Relaxed structures from a DFT study of Mo(NtBu)2(NMe2)2 adsorbed on α-cristobalite SiO2(101) with 2.4 OSiMe3 and 2.4 OH per nm²

They can include metastable forms and reference structures, such as a clean host or a free molecule. Learned potentials proposed many of the starting structures, and made any amorphous part.

The free adsorbate (C12H30MoN4), relaxed in r2SCAN+rVV10:
47
C12H30MoN4
Mo -0.033 -0.692 -0.285
C 1.246 0.763 3.065
C 2.036 0.536 1.771
C 3.292 -0.295 2.064
C 2.435 1.88 1.155
N 1.214 -0.199 0.849
H 0.945 -0.192 3.498
H 0.346 1.344 2.858
H 1.853 1.303 3.796
H 3.853 -0.467 1.144
H 3.939 0.224 2.774
H 3.017 -1.263 2.486
H 1.549 2.482 0.956
H 2.962 1.72 0.213
H 3.09 2.432 1.833
C -2.099 2.061 -2.419
C -1.892 1.778 -0.925
C -1.094 2.916 -0.284
C -3.249 1.631 -0.227
N -1.181 0.535 -0.799
H -1.136 2.144 -2.924
H -2.664 1.25 -2.882
H -2.65 2.994 -2.559
H -0.93 2.709 0.774
H -0.123 3.015 -0.771
H -1.631 3.863 -0.376
H -3.824 0.822 -0.68
H -3.825 2.556 -0.311
H -3.105 1.402 0.83
C 0.306 -1.28 -3.24
N 0.871 -1.342 -1.909
C 2.188 -1.942 -1.905
H 0.177 -2.285 -3.665
H -0.664 -0.787 -3.222
H 0.968 -0.721 -3.919
H 2.154 -2.978 -2.27
H 2.604 -1.948 -0.898
H 2.874 -1.385 -2.561
C -0.554 -2.971 1.645
N -1.074 -2.104 0.61
C -2.454 -2.408 0.294
H 0.47 -2.698 1.895
H -0.562 -4.023 1.325
H -1.166 -2.903 2.556
H -2.836 -1.72 -0.458
H -3.087 -2.329 1.191
H -2.557 -3.432 -0.091
